Relaxed surfaces of GaCu5 (P-62m)

Miller indices refer to the conventional cell with roughly a = 4.4 Å, c = 4.2 Å. A slab's termination, or an adsorbate's site, needn't be the most stable one. Unless it was free, the lattice is the bulk crystal's, which may come from another functional.

A (0001) slab (10 Cu and 2 Ga atoms), relaxed in RPBE with the first 6 atoms held:
12
Lattice="4.5567 0 0 -2.2783 3.9462 0 0 0 20.5661" pbc="T T F"
Ga 0 0 5.663
Cu 2.278 1.315 5.833
Cu 0 2.631 5.833
Cu 1.526 0 7.962
Cu -0.763 1.322 7.962
Cu 1.515 2.624 7.962
Ga 0 0 10.098
Cu 2.278 1.315 10.126
Cu 0 2.631 10.126
Cu 1.521 0 12.276
Cu -0.761 1.318 12.276
Cu 1.518 2.629 12.276

A (0001) slab with H added as an adsorbate (30 Cu, 6 Ga and 1 H atoms), relaxed in RPBE with the first 18 atoms held:
37
Lattice="0 7.8924 0 -6.835 3.9462 0 0 0 20.5661" pbc="T T F"
Ga 0 0 5.663
Ga -2.278 3.946 5.663
Ga -4.557 7.892 5.663
Cu -2.278 1.315 5.833
Cu -4.557 2.631 5.833
Cu 0 2.631 5.833
Cu -4.557 5.262 5.833
Cu 0 5.262 5.833
Cu -2.278 6.577 5.833
Cu -0.763 1.322 7.962
Cu -3.041 2.624 7.962
Cu -5.309 3.946 7.962
Cu -0.752 3.946 7.962
Cu -3.041 5.268 7.962
Cu -5.32 6.571 7.962
Cu -0.763 6.571 7.962
Cu -3.031 7.892 7.962
Cu -5.32 9.214 7.962
Ga 0 0 10.05
Cu -2.266 1.311 10.145
Cu -4.566 2.64 10.145
Cu -0.003 2.618 10.145
Ga -2.278 3.946 10.078
Cu -4.566 5.253 10.145
Cu -0.003 5.275 10.145
Cu -2.266 6.581 10.145
Ga -4.557 7.892 10.081
Cu -0.757 1.312 12.315
Cu -3.038 2.631 12.257
Cu -5.32 3.946 12.315
Cu -0.76 3.946 12.257
Cu -3.038 5.261 12.257
Cu -5.306 6.595 12.263
Cu -0.757 6.581 12.315
Cu -3.058 7.892 12.263
Cu -5.306 9.19 12.263
H 0 0 13.201

A (0001) slab with H added as an adsorbate (30 Cu, 6 Ga and 1 H atoms), relaxed in RPBE with the first 18 atoms held:
37
Lattice="0 7.8924 0 -6.835 3.9462 0 0 0 20.5661" pbc="T T F"
Ga 0 0 5.663
Ga -2.278 3.946 5.663
Ga -4.557 7.892 5.663
Cu -2.278 1.315 5.833
Cu -4.557 2.631 5.833
Cu 0 2.631 5.833
Cu -4.557 5.262 5.833
Cu 0 5.262 5.833
Cu -2.278 6.577 5.833
Cu -0.763 1.322 7.962
Cu -3.041 2.624 7.962
Cu -5.309 3.946 7.962
Cu -0.752 3.946 7.962
Cu -3.041 5.268 7.962
Cu -5.32 6.571 7.962
Cu -0.763 6.571 7.962
Cu -3.031 7.892 7.962
Cu -5.32 9.214 7.962
Cu -0.005 2.63 10.106
Ga -2.286 3.933 10.086
Ga -6.83 3.956 10.086
Cu -4.555 5.257 10.106
Cu -0.001 5.259 10.115
Cu -2.28 6.574 10.115
Ga -4.567 7.874 10.126
Cu -2.262 9.196 10.149
Cu -4.575 10.531 10.149
Cu -0.772 3.952 12.244
Cu -3.026 5.254 12.244
Cu -0.775 1.304 12.312
Cu -3.048 2.613 12.258
Cu -5.318 3.927 12.312
Cu -5.334 6.546 12.308
Cu -0.777 6.546 12.25
Cu -3.047 7.876 12.268
Cu -5.326 9.192 12.268
H -6.106 5.209 13.19

A (0001) slab with H added as an adsorbate (30 Cu, 6 Ga and 1 H atoms), relaxed in RPBE with the first 18 atoms held:
37
Lattice="0 7.8924 0 -6.835 3.9462 0 0 0 20.5661" pbc="T T F"
Ga 0 0 5.663
Ga -2.278 3.946 5.663
Ga -4.557 7.892 5.663
Cu -2.278 1.315 5.833
Cu -4.557 2.631 5.833
Cu 0 2.631 5.833
Cu -4.557 5.262 5.833
Cu 0 5.262 5.833
Cu -2.278 6.577 5.833
Cu -0.763 1.322 7.962
Cu -3.041 2.624 7.962
Cu -5.309 3.946 7.962
Cu -0.752 3.946 7.962
Cu -3.041 5.268 7.962
Cu -5.32 6.571 7.962
Cu -0.763 6.571 7.962
Cu -3.031 7.892 7.962
Cu -5.32 9.214 7.962
Ga -0.011 0.007 10.116
Cu -2.278 1.315 10.064
Cu -4.545 2.629 10.138
Cu -0.007 2.622 10.138
Ga -2.279 3.933 10.116
Cu -4.557 5.262 10.094
Cu 0 5.262 10.101
Cu -2.283 6.588 10.138
Ga -4.545 7.898 10.116
Cu -0.767 1.325 12.31
Cu -3.043 2.619 12.31
Cu -5.311 3.953 12.254
Cu -0.741 3.965 12.255
Cu -3.046 5.262 12.254
Cu -5.312 6.569 12.254
Cu -0.752 6.552 12.255
Cu -3.025 7.894 12.31
Cu -5.342 9.214 12.255
H -2.278 1.315 13.196

A (0001) slab with CH3 added as an adsorbate (1 C, 30 Cu, 6 Ga and 3 H atoms), relaxed in RPBE with the first 18 atoms held:
40
Lattice="0 7.8924 0 -6.835 3.9462 0 0 0 20.5661" pbc="T T F"
Ga 0 0 5.663
Ga -2.278 3.946 5.663
Ga -4.557 7.892 5.663
Cu -2.278 1.315 5.833
Cu -4.557 2.631 5.833
Cu 0 2.631 5.833
Cu -4.557 5.262 5.833
Cu 0 5.262 5.833
Cu -2.278 6.577 5.833
Cu -0.763 1.322 7.962
Cu -3.041 2.624 7.962
Cu -5.309 3.946 7.962
Cu -0.752 3.946 7.962
Cu -3.041 5.268 7.962
Cu -5.32 6.571 7.962
Cu -0.763 6.571 7.962
Cu -3.031 7.892 7.962
Cu -5.32 9.214 7.962
Cu -4.567 2.647 10.135
Ga -2.286 3.96 10.074
Cu -0.009 5.279 10.135
Cu -6.832 6.584 10.106
Ga -4.557 7.892 10.077
Cu -2.286 9.209 10.106
Ga -6.833 11.834 10.09
Cu -4.582 5.241 10.176
Cu -2.248 6.588 10.176
Cu -0.803 1.391 12.206
Cu -3.046 2.651 12.238
Cu -0.773 3.963 12.238
Cu -5.304 9.187 12.227
Cu -3.047 5.278 12.256
Cu -5.324 6.607 12.253
Cu -3.06 7.915 12.253
Cu -5.381 3.943 12.383
Cu -0.724 6.632 12.383
C -6.424 11.127 14.19
H -5.936 4.141 14.586
H -0.618 7.211 14.586
H -5.918 10.25 14.61

A (0001) slab with CH3 added as an adsorbate (1 C, 30 Cu, 6 Ga and 3 H atoms), relaxed in RPBE with the first 18 atoms held:
40
Lattice="0 7.8924 0 -6.835 3.9462 0 0 0 20.5661" pbc="T T F"
Ga 0 0 5.663
Ga -2.278 3.946 5.663
Ga -4.557 7.892 5.663
Cu -2.278 1.315 5.833
Cu -4.557 2.631 5.833
Cu 0 2.631 5.833
Cu -4.557 5.262 5.833
Cu 0 5.262 5.833
Cu -2.278 6.577 5.833
Cu -0.763 1.322 7.962
Cu -3.041 2.624 7.962
Cu -5.309 3.946 7.962
Cu -0.752 3.946 7.962
Cu -3.041 5.268 7.962
Cu -5.32 6.571 7.962
Cu -0.763 6.571 7.962
Cu -3.031 7.892 7.962
Cu -5.32 9.214 7.962
Ga -0.011 0.013 10.115
Cu -2.278 1.315 10.097
Cu -4.538 2.63 10.137
Cu -0.011 2.615 10.137
Ga -2.284 3.93 10.115
Cu -4.557 5.262 10.081
Cu 0 5.262 10.07
Cu -2.287 6.594 10.137
Ga -4.54 7.896 10.115
Cu -5.311 3.952 12.235
Cu -0.736 3.978 12.22
Cu -3.045 5.263 12.235
Cu -0.744 6.541 12.22
Cu -5.314 6.57 12.235
Cu -5.355 9.212 12.22
Cu -0.786 1.325 12.323
Cu -3.032 2.603 12.323
Cu -3.016 7.911 12.323
C -2.278 1.315 14.049
H -1.259 1.322 14.474
H -2.794 2.195 14.474
H -2.783 8.321 14.474

A (0001) slab with CH3 added as an adsorbate (1 C, 30 Cu, 6 Ga and 3 H atoms), relaxed in RPBE with the first 18 atoms held:
40
Lattice="0 7.8924 0 -6.835 3.9462 0 0 0 20.5661" pbc="T T F"
Ga 0 0 5.663
Ga -2.278 3.946 5.663
Ga -4.557 7.892 5.663
Cu -2.278 1.315 5.833
Cu -4.557 2.631 5.833
Cu 0 2.631 5.833
Cu -4.557 5.262 5.833
Cu 0 5.262 5.833
Cu -2.278 6.577 5.833
Cu -0.763 1.322 7.962
Cu -3.041 2.624 7.962
Cu -5.309 3.946 7.962
Cu -0.752 3.946 7.962
Cu -3.041 5.268 7.962
Cu -5.32 6.571 7.962
Cu -0.763 6.571 7.962
Cu -3.031 7.892 7.962
Cu -5.32 9.214 7.962
Ga 0 0.001 10.071
Cu -2.259 1.313 10.148
Cu -4.569 2.646 10.148
Cu -0.006 2.614 10.148
Ga -2.278 3.947 10.071
Cu -4.568 5.248 10.148
Cu -0.006 5.281 10.148
Cu -2.259 6.581 10.148
Ga -4.556 7.893 10.059
Cu -3.038 2.632 12.245
Cu -0.758 3.948 12.245
Cu -3.037 5.264 12.245
Cu -5.298 6.608 12.239
Cu -3.071 7.894 12.239
Cu -5.299 9.18 12.24
Cu -0.744 1.292 12.327
Cu -5.344 3.948 12.327
Cu -0.745 6.604 12.327
C -6.834 3.954 14.056
H -0.508 0.891 14.48
H -5.814 3.954 14.48
H -0.509 7.018 14.481
